Relaxed structures from a DFT study of one added water molecule (whole or as two hydroxyls) in amorphous Ga-Zn oxide (Ga:Zn = 2:1)

They can include metastable forms and reference structures, such as a clean host or a free molecule. Learned potentials proposed many of the starting structures, and made any amorphous part.

A periodic cell (Ga48H2O97Zn24), relaxed in r2SCAN:
171
Lattice="12.835 0 0 0 12.835 0 0 0 12.835" pbc="T T T"
O 1.217 12.793 0.037
Ga 5.011 2.166 0.061
Ga 9.159 8.018 0.097
O 1.429 9.962 0.244
Ga 10.924 3.181 0.313
O 3.761 8.227 0.396
O 6.75 2.469 0.584
O 9.224 3.64 0.619
O 2.995 5.404 0.635
O 9.372 9.841 0.625
O 11.637 12.133 0.599
O 8.986 0.23 0.749
Ga 1.922 1.448 0.747
O 5.667 5.911 0.837
O 10.863 7.261 0.879
Ga 3.268 9.929 0.857
O 0.714 7.038 1.005
O 3.647 1.733 1.187
Ga 0.301 11.164 1.155
Ga 4.095 6.786 1.474
Ga 7.543 1.035 1.574
O 8.541 6.998 1.557
O 6.146 12.736 1.597
Zn 1.606 5.532 1.925
O 12.058 9.766 1.923
Zn 10.67 0.345 1.995
O 11.147 2.456 2.016
Ga 6.883 6.565 2.047
Ga 0.085 8.185 2.29
Ga 10.259 9.979 2.251
O 1.131 1.697 2.46
O 0.049 4.755 2.629
Ga 10.163 6.9 2.626
O 5.534 7.75 2.582
O 3.672 10.512 2.571
O 4.94 3.818 2.829
O 1.114 11.62 2.791
Ga 12.701 2.982 2.891
Zn 9.56 3.479 2.903
O 9.885 11.601 2.959
Zn 5.008 11.997 2.973
O 8.101 2.007 3.052
Zn 3.702 2.293 3.065
O 3.127 6.309 3.078
O 1.558 8.656 3.31
Zn 6.695 3.506 3.397
O 7.273 5.396 3.444
O 9.633 8.633 3.369
O 10.227 5.253 3.536
O 11.891 7.245 3.486
Ga 0.64 0.304 3.693
Ga 2.188 10.334 3.688
O 11.657 0.534 3.844
O 4.418 0.751 3.919
Ga 5.667 8.959 3.94
Ga 4.04 4.925 3.964
O 6.176 10.72 3.961
O 2.723 3.613 4.184
Ga 12.109 5.599 4.315
Zn 2.006 7.246 4.531
O 12.567 3.17 4.735
Ga 10.241 11.936 4.708
O 7.107 8.028 4.846
O 9.589 3.052 4.957
Ga 6.779 6.17 5.047
Ga 8.771 8.879 4.985
Ga 8.206 1.727 5.063
O 6.644 2.754 5.218
O 0.982 5.628 5.187
O 4.35 9.017 5.204
O 1.388 0.64 5.306
O 4.973 5.861 5.274
O 8.726 10.713 5.311
Ga 5.407 1.335 5.358
Zn 11.18 1.902 5.375
Ga 1.366 3.767 5.37
O 2.207 10.668 5.449
Ga 6.997 11.278 5.528
O 6.92 0.269 5.624
Zn 9.591 4.895 5.553
O 9.542 0.545 5.668
O 11.481 11.432 5.94
O 11.259 5.769 6.073
Ga 2.923 0.676 6.323
O 7.92 5.513 6.301
Ga 3.991 10.534 6.266
O 4.077 2.137 6.394
O 2.423 7.368 6.415
Zn 4.34 7.447 6.354
O 4.356 12.358 6.364
O 9.609 8.423 6.509
O 12.581 8.597 6.598
Zn 0.228 12.492 6.705
Zn 11.054 9.768 6.82
Zn 1.478 9.308 6.877
O 6.036 10.564 7.012
O 11.901 1.229 7.099
O 1.754 3.887 7.145
Ga 1.801 5.801 7.275
Ga 11.863 7.063 7.276
Zn 10.247 12.785 7.439
H 11.178 4.485 7.454
O 3.077 10.09 7.831
O 1.964 0.466 7.913
O 5.405 7.493 7.922
Zn 4.719 3.016 7.988
O 10.652 3.864 7.985
Ga 7.362 4.965 7.983
Zn 5.837 12.381 7.977
H 9.115 3.441 8.096
O 0.472 11.083 8.11
O 8.138 3.266 8.203
Zn 8.895 7.824 8.171
O 5.586 4.678 8.31
O 0.374 6.301 8.354
Zn 5.972 9.23 8.443
Ga 11.47 2.318 8.518
O 10.407 11.013 8.467
Zn 1.78 2.439 8.588
O 10.8 7.726 8.653
Ga 2.286 11.577 8.688
O 7.787 12.521 8.662
O 5.994 1.544 8.765
O 2.894 6.003 8.801
O 9.925 1.304 8.909
Ga 4.7 6.159 8.973
O 7.986 6.371 8.963
Ga 7.878 1.577 9.146
O 4.243 12.222 9.295
O 7.849 9.534 9.435
Ga 8.767 11.164 9.431
O 3.473 2.49 9.468
Ga 12.035 11.117 9.456
O 0.09 2.73 9.577
Ga 4.552 1.108 9.947
Ga 1.378 6.493 9.994
O 12.085 12.702 10.333
Ga 11.325 7.98 10.351
O 5.214 9.328 10.35
O 2.062 10.988 10.433
O 12.277 9.621 10.581
O 2.16 8.069 10.658
Zn 4.02 10.89 10.7
Zn 10.075 0.831 10.826
O 4.889 6.36 10.799
Zn 8.171 6.493 10.832
O 8.357 1.92 10.941
O 1.567 4.848 10.878
O 9.552 11.765 11.005
O 12.59 6.873 11.054
Ga 6.9 9.38 11.134
Ga 0.242 3.525 11.221
Ga 1.232 9.553 11.221
O 9.814 7.546 11.258
Zn 4.006 8.007 11.312
O 7.368 4.782 11.466
O 5.119 0.837 11.651
O 11.53 1.924 11.927
O 4.578 3.706 11.927
Ga 12.441 0.254 12.046
Ga 5.678 5.226 11.987
O 7.144 10.969 12.027
Ga 2.815 4.257 12.095
O 7.412 7.912 12.055
Ga 7.977 3.201 12.186
O 1.566 2.849 12.427
O 11.988 4.515 12.43
O 4.154 11.008 12.577
Ga 8.825 11.449 12.659
Zn 5.693 12.074 12.698
Ga 12.201 6.374 12.788

A periodic cell (Ga48H2O97Zn24), relaxed in HSE06:
171
Lattice="12.835 0 0 0 12.835 0 0 0 12.835" pbc="T T T"
O 1.218 12.807 0.041
Ga 5.011 2.181 0.066
Ga 9.156 8.026 0.073
O 1.418 9.969 0.233
Ga 10.936 3.178 0.306
O 3.756 8.238 0.415
O 6.755 2.475 0.568
O 9.238 3.63 0.608
O 2.991 5.419 0.639
O 9.384 9.844 0.609
O 11.649 12.139 0.608
Ga 1.924 1.455 0.749
O 8.97 0.223 0.784
O 5.662 5.922 0.85
O 10.842 7.246 0.85
Ga 3.256 9.939 0.855
O 0.69 7.03 1.004
O 3.639 1.772 1.187
Ga 0.298 11.16 1.157
Ga 4.093 6.796 1.482
O 8.532 7.01 1.539
Ga 7.532 1.051 1.577
O 6.113 12.787 1.622
Zn 1.602 5.547 1.933
O 12.056 9.757 1.905
Zn 10.669 0.334 2.004
O 11.16 2.461 2.009
Ga 6.882 6.581 2.045
Ga 10.262 9.976 2.233
Ga 0.081 8.186 2.285
O 1.135 1.693 2.462
O 0.047 4.743 2.625
Ga 10.148 6.902 2.597
O 5.54 7.761 2.587
O 3.65 10.521 2.569
O 4.947 3.824 2.847
O 1.096 11.61 2.794
Ga 12.707 2.975 2.897
Zn 9.575 3.47 2.885
O 8.092 2.024 3.049
O 9.904 11.583 2.97
Zn 4.995 12.009 2.995
Zn 3.701 2.308 3.073
O 3.138 6.313 3.082
O 1.54 8.65 3.32
O 9.62 8.635 3.34
Zn 6.699 3.522 3.412
O 7.283 5.412 3.438
O 10.222 5.261 3.519
O 11.864 7.253 3.457
Ga 0.639 0.303 3.688
Ga 2.175 10.327 3.683
O 11.661 0.533 3.841
O 4.398 0.765 3.942
Ga 5.668 8.962 3.946
Ga 4.051 4.937 3.97
O 6.164 10.721 3.967
O 2.736 3.638 4.206
Ga 12.094 5.617 4.282
Zn 2.006 7.24 4.539
O 12.599 3.138 4.736
Ga 10.223 11.924 4.719
O 7.115 8.034 4.839
O 9.598 3.044 4.942
Ga 8.769 8.895 4.949
Ga 8.209 1.727 5.05
Ga 6.796 6.181 5.037
O 0.947 5.65 5.139
O 6.656 2.756 5.226
O 4.374 9.011 5.227
O 1.396 0.582 5.302
O 5 5.864 5.271
O 8.706 10.712 5.302
Ga 5.412 1.347 5.359
Zn 11.187 1.89 5.367
Ga 1.359 3.822 5.36
O 2.225 10.634 5.442
Zn 9.598 4.888 5.517
Ga 6.981 11.283 5.533
O 6.916 0.273 5.595
O 9.534 0.543 5.66
O 11.457 11.424 5.95
O 11.266 5.757 6.064
Ga 2.931 0.662 6.308
O 7.941 5.536 6.301
Ga 3.999 10.526 6.278
O 4.084 2.118 6.407
O 2.464 7.308 6.418
Zn 4.377 7.444 6.37
O 9.634 8.412 6.444
O 4.357 12.345 6.363
O 12.607 8.585 6.602
Zn 0.213 12.497 6.702
Zn 11.066 9.748 6.824
Zn 1.488 9.321 6.872
O 6.038 10.572 7.02
O 11.89 1.234 7.102
O 1.784 3.907 7.13
Ga 1.882 5.785 7.335
Ga 11.946 7.024 7.253
H 11.146 4.475 7.444
Zn 10.23 12.789 7.446
O 3.066 10.101 7.832
O 1.972 0.467 7.902
O 5.429 7.506 7.948
Zn 4.708 3.005 8.006
O 10.646 3.872 8.013
Ga 7.354 4.909 7.954
Zn 8.995 7.533 7.965
Zn 5.828 12.381 7.989
H 9.121 3.418 8.082
O 0.459 11.099 8.11
O 8.146 3.23 8.162
O 5.584 4.677 8.295
O 0.428 6.29 8.361
Ga 11.468 2.322 8.521
Zn 6.024 9.238 8.48
O 10.392 11.011 8.484
Zn 1.779 2.426 8.583
O 10.836 7.654 8.609
O 7.802 12.546 8.638
Ga 2.273 11.584 8.684
O 5.989 1.544 8.789
O 9.938 1.308 8.921
O 2.937 6.008 8.855
O 8.013 6.295 8.938
Ga 4.742 6.169 8.996
Ga 7.876 1.575 9.149
O 4.235 12.23 9.305
Ga 8.752 11.185 9.441
O 3.465 2.482 9.477
O 7.765 9.634 9.511
Ga 12.026 11.114 9.453
O 0.09 2.733 9.576
Ga 4.546 1.107 9.959
Ga 1.385 6.496 10.02
Ga 11.313 7.96 10.315
O 5.184 9.334 10.393
O 2.039 10.984 10.421
O 12.07 12.675 10.357
O 12.271 9.598 10.545
O 2.149 8.069 10.681
Zn 3.994 10.893 10.704
Zn 10.07 0.84 10.833
O 4.927 6.373 10.813
Zn 8.158 6.52 10.805
O 8.357 1.947 10.929
O 1.573 4.851 10.891
O 12.578 6.868 11.043
O 9.497 11.797 11.023
Ga 0.251 3.531 11.216
O 9.81 7.554 11.232
Ga 6.863 9.421 11.181
Ga 1.215 9.554 11.214
Zn 4.001 8 11.329
O 7.371 4.8 11.484
O 5.099 0.851 11.664
O 11.532 1.916 11.93
O 4.574 3.723 11.942
Ga 5.683 5.231 12.006
O 7.418 7.929 12.04
Ga 12.444 0.254 12.053
Ga 2.811 4.261 12.115
O 7.106 10.969 12.131
Ga 7.983 3.217 12.181
O 1.562 2.857 12.431
O 11.987 4.512 12.415
O 4.114 11.036 12.582
Ga 8.8 11.456 12.68
Zn 5.652 12.094 12.739
Ga 12.188 6.373 12.773

A periodic cell (Ga48O96Zn24), relaxed in r2SCAN:
168
Lattice="12.835 0 0 0 12.835 0 0 0 12.835" pbc="T T T"
O 1.134 12.834 0.024
Ga 5.008 2.203 0.099
Ga 9.148 8.025 0.075
O 1.409 9.979 0.235
Ga 10.939 3.177 0.305
O 3.739 8.255 0.414
O 11.581 12.093 0.541
O 9.24 3.625 0.605
O 9.377 9.843 0.63
O 8.988 0.305 0.693
O 6.736 2.531 0.65
O 2.972 5.431 0.692
Ga 1.894 1.456 0.753
O 10.83 7.237 0.849
O 5.636 5.953 0.888
Ga 3.251 9.956 0.875
O 0.688 7.014 1.038
Ga 0.273 11.173 1.136
O 3.618 1.759 1.195
Ga 4.067 6.828 1.514
O 8.514 7.014 1.542
Ga 7.56 1.086 1.603
O 6.162 12.788 1.65
O 12.045 9.771 1.913
Zn 10.674 0.362 1.994
O 11.166 2.445 2.006
Zn 1.588 5.526 1.996
Ga 6.863 6.615 2.08
Ga 0.071 8.196 2.298
Ga 10.252 10.001 2.261
O 1.135 1.696 2.483
Ga 10.125 6.901 2.605
O 5.52 7.812 2.595
O 3.655 10.533 2.596
O 0.026 4.725 2.684
O 4.938 3.837 2.846
O 1.095 11.625 2.77
Zn 9.594 3.456 2.942
O 9.861 11.639 2.941
Ga 12.684 2.95 2.965
Zn 4.997 12.029 3.002
O 8.139 2.042 3.083
Zn 3.675 2.329 3.072
O 3.13 6.334 3.12
O 1.543 8.655 3.32
O 9.595 8.651 3.342
Zn 6.712 3.529 3.364
O 10.206 5.253 3.527
O 7.264 5.431 3.46
O 11.839 7.271 3.467
Ga 0.63 0.298 3.698
Ga 2.156 10.342 3.693
O 11.651 0.553 3.865
O 4.405 0.79 3.927
Ga 4.064 4.951 3.994
Ga 5.662 8.996 3.966
O 6.164 10.761 3.995
O 2.723 3.659 4.204
Ga 12.079 5.646 4.312
Zn 2.013 7.269 4.568
Ga 10.248 11.937 4.714
O 12.619 3.071 4.817
O 7.096 8.048 4.857
O 9.663 3.033 5.017
Ga 8.747 8.913 4.956
Ga 6.804 6.18 5.082
Ga 8.222 1.798 5.184
O 6.642 2.808 5.197
O 0.944 5.675 5.162
O 4.367 9.033 5.248
O 1.367 0.552 5.332
Ga 5.403 1.395 5.346
O 5 5.875 5.311
O 8.719 10.738 5.311
Ga 1.361 3.848 5.383
Zn 11.232 1.859 5.543
O 2.186 10.635 5.459
Zn 9.617 4.87 5.566
Ga 7 11.33 5.551
O 6.914 0.327 5.669
O 9.564 0.539 5.709
O 11.58 11.201 5.689
O 11.259 5.746 6.066
O 7.989 5.58 6.335
Ga 3.972 10.549 6.276
Ga 2.894 0.697 6.352
O 4.073 2.146 6.412
O 2.495 7.335 6.436
Zn 4.411 7.475 6.41
O 9.614 8.392 6.439
O 4.316 12.366 6.361
Zn 0.147 12.309 6.553
O 12.63 8.526 6.653
Zn 11.069 9.684 6.742
Zn 1.491 9.313 6.923
O 1.853 3.933 7.141
O 6.058 10.639 7.05
O 11.854 0.981 7.256
Ga 11.98 6.944 7.284
Ga 1.951 5.806 7.358
Zn 9.895 0.101 7.589
Zn 9.005 7.321 7.834
O 8.17 3.043 7.88
Ga 7.471 4.701 7.948
O 3.092 10.107 7.853
Zn 5.794 12.439 7.936
O 1.984 0.532 7.973
Zn 4.751 3.013 8.006
O 5.508 7.539 7.959
O 0.525 11.054 8.042
O 5.655 4.657 8.311
O 0.481 6.255 8.397
O 10.423 11.034 8.437
Zn 6.044 9.294 8.487
O 7.999 12.632 8.545
Zn 1.868 2.515 8.577
O 10.822 7.545 8.605
Ga 2.312 11.622 8.691
O 5.955 1.455 8.761
O 3.013 6.043 8.867
O 8.111 6.129 8.94
Ga 11.855 1.427 9.049
Ga 4.837 6.167 8.99
Ga 7.857 1.698 9.065
O 10.041 1.343 9.205
Ga 12.063 11.078 9.346
O 4.213 12.235 9.326
O 3.519 2.55 9.522
O 7.758 9.727 9.539
Ga 8.815 11.22 9.463
O 0.172 2.731 9.613
Ga 4.536 1.115 9.984
Ga 1.435 6.531 10.027
O 12.319 12.739 10.18
Ga 11.309 7.956 10.288
O 5.186 9.377 10.405
O 2.028 11.013 10.429
O 12.267 9.623 10.512
O 2.173 8.106 10.68
Zn 3.985 10.916 10.74
O 4.954 6.419 10.816
Zn 8.149 6.581 10.759
O 8.09 2.021 10.924
O 1.631 4.893 10.904
Zn 9.699 0.961 11.122
O 12.599 6.897 11.052
O 9.586 11.826 11.055
Ga 0.315 3.603 11.211
O 9.803 7.603 11.221
Ga 6.867 9.47 11.196
Ga 1.214 9.575 11.212
Zn 4.022 8.036 11.327
O 7.378 4.892 11.536
O 5.095 0.87 11.694
O 11.394 1.847 11.918
Ga 12.358 0.241 12
O 4.599 3.757 11.975
Ga 5.683 5.295 12.036
O 7.406 7.955 12.034
O 7.129 11.026 12.137
Ga 7.92 3.296 12.225
Ga 2.84 4.28 12.159
O 11.995 4.505 12.398
O 1.563 2.885 12.455
O 4.111 11.078 12.618
Ga 8.835 11.451 12.702
Ga 12.194 6.387 12.777
Zn 5.665 12.126 12.762

A periodic cell (Ga48H2O97Zn24), relaxed in r2SCAN:
171
Lattice="12.835 0 0 0 12.835 0 0 0 12.835" pbc="T T T"
Ga 5.019 2.18 0.051
Ga 9.179 8.018 0.084
O 1.213 12.806 0.059
Ga 10.932 3.19 0.302
O 1.436 9.97 0.265
O 3.781 8.256 0.423
O 6.766 2.498 0.485
O 9.253 3.701 0.487
O 9.401 9.844 0.645
O 11.637 12.139 0.613
O 9.009 0.278 0.734
O 3.027 5.44 0.671
Ga 1.941 1.447 0.77
O 5.691 5.943 0.885
O 10.875 7.258 0.872
Ga 3.278 9.954 0.887
O 0.725 7.054 1.034
O 3.662 1.776 1.209
Ga 0.306 11.175 1.168
Ga 4.125 6.828 1.512
Ga 7.578 1.143 1.553
O 8.559 7.023 1.569
O 6.183 12.824 1.623
Zn 10.654 0.367 2.006
O 11.152 2.479 2.019
Zn 1.641 5.565 1.962
O 12.066 9.777 1.953
Ga 6.907 6.599 2.092
Ga 0.094 8.197 2.322
Ga 10.268 10.01 2.28
O 1.118 1.691 2.469
O 0.072 4.77 2.625
Ga 10.172 6.919 2.621
O 5.566 7.809 2.609
O 3.685 10.541 2.608
O 1.104 11.63 2.813
O 8.135 2.169 2.949
Ga 12.716 2.999 2.884
O 5.021 3.849 2.9
Zn 9.595 3.422 3.012
O 9.882 11.632 2.998
Zn 5.046 12.039 2.979
Zn 3.779 2.332 3.079
O 3.17 6.335 3.113
O 1.57 8.664 3.337
Zn 6.79 3.504 3.438
O 9.631 8.661 3.384
O 10.255 5.248 3.529
O 7.302 5.457 3.506
O 11.879 7.247 3.505
Ga 0.612 0.315 3.703
Ga 2.189 10.351 3.714
O 11.625 0.565 3.895
O 4.505 0.797 3.936
Ga 4.086 4.95 4.001
Ga 5.666 9.023 3.971
O 6.177 10.793 4.036
O 2.752 3.641 4.178
Ga 12.145 5.589 4.308
Zn 2.059 7.273 4.57
O 12.589 3.191 4.735
Ga 10.177 12.022 4.76
O 7.095 8.091 4.888
Ga 8.753 8.947 4.981
O 9.625 3.124 5.126
Ga 6.766 6.236 5.083
O 0.994 5.657 5.169
O 4.339 9.018 5.224
O 1.386 0.625 5.307
O 6.658 2.804 5.288
O 4.982 5.884 5.339
Ga 5.449 1.369 5.394
Zn 11.212 1.921 5.424
Ga 1.393 3.806 5.361
Zn 9.577 5.043 5.423
O 8.704 10.773 5.358
O 2.182 10.657 5.479
Ga 6.98 11.352 5.619
O 9.526 0.617 5.829
Ga 8.243 2.02 5.842
O 6.873 0.325 6.011
O 11.418 11.442 5.985
O 11.296 5.68 6.143
Ga 2.923 0.674 6.319
O 7.96 5.584 6.313
Ga 3.988 10.524 6.3
O 4.317 12.335 6.345
O 4.077 2.135 6.407
Zn 4.395 7.495 6.441
O 2.483 7.339 6.452
O 9.618 8.395 6.459
O 12.602 8.577 6.596
Zn 0.248 12.447 6.686
Zn 11.053 9.73 6.846
Zn 1.473 9.332 6.915
O 11.979 1.222 7.121
O 1.808 3.891 7.137
O 6.011 10.558 7.051
Ga 1.937 5.777 7.335
Ga 11.997 7.004 7.278
H 11.085 4.389 7.372
Zn 10.293 12.708 7.495
O 8.212 2.932 7.705
O 1.976 0.47 7.923
H 9.792 3.498 7.859
Ga 7.457 4.688 7.888
Zn 9.034 7.331 7.88
O 3.081 10.067 7.859
Zn 5.86 12.424 7.947
Zn 4.723 2.997 8.006
O 5.532 7.487 7.966
O 10.734 3.775 8.072
O 0.504 11.059 8.097
O 5.684 4.614 8.322
O 0.485 6.276 8.38
Zn 6.054 9.254 8.509
O 10.44 10.95 8.525
Zn 1.834 2.43 8.573
O 10.852 7.606 8.612
Ga 11.604 2.11 8.662
Ga 2.32 11.581 8.704
O 7.855 12.515 8.667
O 5.998 1.53 8.789
O 3.016 5.982 8.845
O 8.234 6.006 8.924
O 10.026 1.23 8.988
Ga 4.833 6.128 8.997
Ga 7.908 1.55 9.055
O 4.24 12.218 9.297
O 3.495 2.498 9.495
O 7.793 9.624 9.546
Ga 12.087 11.099 9.468
Ga 8.8 11.162 9.486
O 0.168 2.768 9.608
Ga 4.559 1.096 9.958
Ga 1.441 6.499 10.029
Ga 11.341 7.947 10.315
O 12.206 12.7 10.302
O 5.206 9.352 10.414
O 2.068 10.984 10.448
O 12.304 9.585 10.565
O 2.191 8.071 10.688
Zn 4.028 10.917 10.742
O 8.338 2.024 10.819
O 4.954 6.39 10.818
Zn 8.198 6.52 10.756
Zn 9.973 0.882 10.943
O 1.628 4.866 10.908
O 12.615 6.859 11.054
O 9.57 11.802 11.058
O 9.833 7.556 11.236
Ga 6.889 9.419 11.208
Ga 1.249 9.549 11.242
Ga 0.307 3.561 11.253
Zn 4.036 8.016 11.334
O 7.36 4.844 11.436
O 5.079 0.826 11.671
O 11.506 1.901 11.924
O 4.601 3.741 11.945
Ga 12.438 0.245 12.038
Ga 5.704 5.263 12.035
O 7.44 7.903 12.037
Ga 7.981 3.264 12.112
Ga 2.851 4.277 12.147
O 7.143 10.977 12.148
O 1.6 2.865 12.461
O 12.043 4.513 12.454
O 4.141 11.063 12.623
Ga 8.839 11.459 12.71
Ga 12.228 6.383 12.796
Zn 5.697 12.108 12.759

A periodic cell (Ga48H2O97Zn24), relaxed in HSE06:
171
Lattice="12.835 0 0 0 12.835 0 0 0 12.835" pbc="T T T"
Ga 5.016 2.181 0.042
Ga 9.177 8.024 0.079
O 1.22 12.817 0.063
Ga 10.94 3.186 0.294
O 1.434 9.981 0.256
O 3.778 8.26 0.434
O 6.768 2.481 0.457
O 9.264 3.695 0.465
O 9.401 9.845 0.646
O 11.652 12.146 0.622
O 3.023 5.449 0.674
O 8.999 0.259 0.76
Ga 1.943 1.456 0.773
O 5.688 5.953 0.885
O 10.858 7.241 0.864
Ga 3.274 9.959 0.879
O 0.702 7.049 1.037
O 3.66 1.797 1.204
Ga 0.301 11.168 1.172
Ga 7.57 1.144 1.549
Ga 4.124 6.832 1.515
O 8.549 7.04 1.569
O 6.175 12.83 1.622
O 12.057 9.767 1.938
Zn 10.653 0.354 2.014
O 11.158 2.488 2.013
Zn 1.637 5.579 1.968
Ga 6.904 6.604 2.09
Ga 0.084 8.196 2.32
Ga 10.265 10.004 2.281
O 1.118 1.691 2.469
O 0.071 4.761 2.624
Ga 10.16 6.921 2.612
O 5.569 7.811 2.613
O 3.66 10.554 2.596
O 1.082 11.622 2.818
O 8.127 2.187 2.925
Ga 12.717 2.995 2.886
O 5.023 3.856 2.908
Zn 9.604 3.417 3.001
O 9.898 11.618 3.014
Zn 5.045 12.039 2.982
Zn 3.787 2.341 3.081
O 3.176 6.337 3.113
O 1.552 8.66 3.339
Zn 6.788 3.508 3.448
O 9.628 8.659 3.385
O 10.253 5.255 3.526
O 7.305 5.462 3.498
O 11.862 7.251 3.491
Ga 0.609 0.316 3.699
Ga 2.175 10.345 3.703
O 11.628 0.568 3.89
O 4.515 0.805 3.935
Ga 4.09 4.956 4.002
Ga 5.674 9.014 3.978
O 6.168 10.784 4.037
O 2.763 3.654 4.197
Ga 12.13 5.599 4.288
Zn 2.05 7.267 4.571
O 12.61 3.174 4.732
Ga 10.155 12.015 4.773
O 7.105 8.086 4.885
Ga 8.756 8.947 4.981
O 9.629 3.118 5.117
O 0.966 5.669 5.138
Ga 6.779 6.234 5.075
O 4.358 9.011 5.236
O 1.393 0.584 5.301
O 6.667 2.779 5.286
O 5.001 5.882 5.329
O 8.685 10.769 5.348
Ga 5.452 1.354 5.398
Zn 11.217 1.914 5.412
Ga 1.387 3.841 5.353
Zn 9.585 5.034 5.42
O 2.188 10.624 5.466
Ga 6.963 11.342 5.621
O 9.511 0.616 5.827
Ga 8.252 2.029 5.848
O 6.859 0.306 6.026
O 11.396 11.453 5.998
O 11.297 5.681 6.148
Ga 2.926 0.664 6.313
O 7.963 5.574 6.305
Ga 3.981 10.515 6.297
O 4.307 12.319 6.324
O 4.086 2.114 6.416
O 2.497 7.298 6.448
Zn 4.405 7.48 6.439
O 9.614 8.407 6.462
O 12.602 8.572 6.608
Zn 0.239 12.46 6.691
Zn 1.464 9.346 6.911
Zn 11.055 9.73 6.851
O 11.977 1.238 7.117
O 1.814 3.909 7.126
O 6.008 10.558 7.058
Ga 12.013 6.995 7.282
H 11.071 4.412 7.367
Ga 1.962 5.773 7.37
Zn 10.288 12.716 7.5
O 8.215 2.937 7.707
O 1.98 0.47 7.916
H 9.788 3.512 7.866
Ga 7.46 4.695 7.885
Zn 9.055 7.328 7.885
O 3.07 10.075 7.854
Zn 5.87 12.428 7.939
Zn 4.737 2.99 8.012
O 5.526 7.485 7.977
O 10.726 3.793 8.064
O 0.497 11.073 8.1
O 5.69 4.618 8.317
O 0.502 6.283 8.389
Zn 6.05 9.252 8.516
O 10.44 10.954 8.54
Ga 11.604 2.138 8.646
Zn 1.838 2.433 8.57
O 10.868 7.591 8.614
Ga 2.316 11.586 8.698
O 7.875 12.528 8.667
O 6.005 1.526 8.801
O 3.028 5.984 8.873
O 8.237 6.005 8.919
O 10.043 1.246 8.982
Ga 4.845 6.126 9.009
Ga 7.911 1.554 9.057
O 4.241 12.221 9.29
O 3.501 2.488 9.487
Ga 12.086 11.097 9.473
Ga 8.801 11.17 9.493
O 0.165 2.774 9.605
O 7.785 9.645 9.555
Ga 4.559 1.089 9.955
Ga 1.442 6.502 10.045
Ga 11.344 7.943 10.315
O 12.193 12.679 10.329
O 5.207 9.35 10.422
O 2.065 10.98 10.435
O 12.311 9.577 10.555
O 2.188 8.071 10.702
Zn 4.022 10.914 10.729
O 8.355 2.032 10.807
O 4.968 6.389 10.824
Zn 8.21 6.507 10.76
Zn 9.992 0.88 10.925
O 1.631 4.868 10.916
O 12.613 6.858 11.058
O 9.55 11.81 11.067
O 9.84 7.557 11.236
Ga 6.887 9.425 11.211
Ga 1.248 9.553 11.238
Ga 0.313 3.564 11.25
Zn 4.039 8.009 11.344
O 7.358 4.841 11.448
O 5.061 0.826 11.669
O 11.517 1.895 11.928
O 4.593 3.748 11.957
Ga 5.704 5.261 12.042
O 7.453 7.911 12.025
Ga 12.449 0.247 12.05
Ga 7.987 3.259 12.103
Ga 2.846 4.282 12.161
O 7.138 10.971 12.163
O 12.041 4.509 12.442
O 1.598 2.871 12.464
O 4.142 11.052 12.61
Ga 8.829 11.458 12.716
Ga 12.216 6.377 12.793
Zn 5.688 12.107 12.762
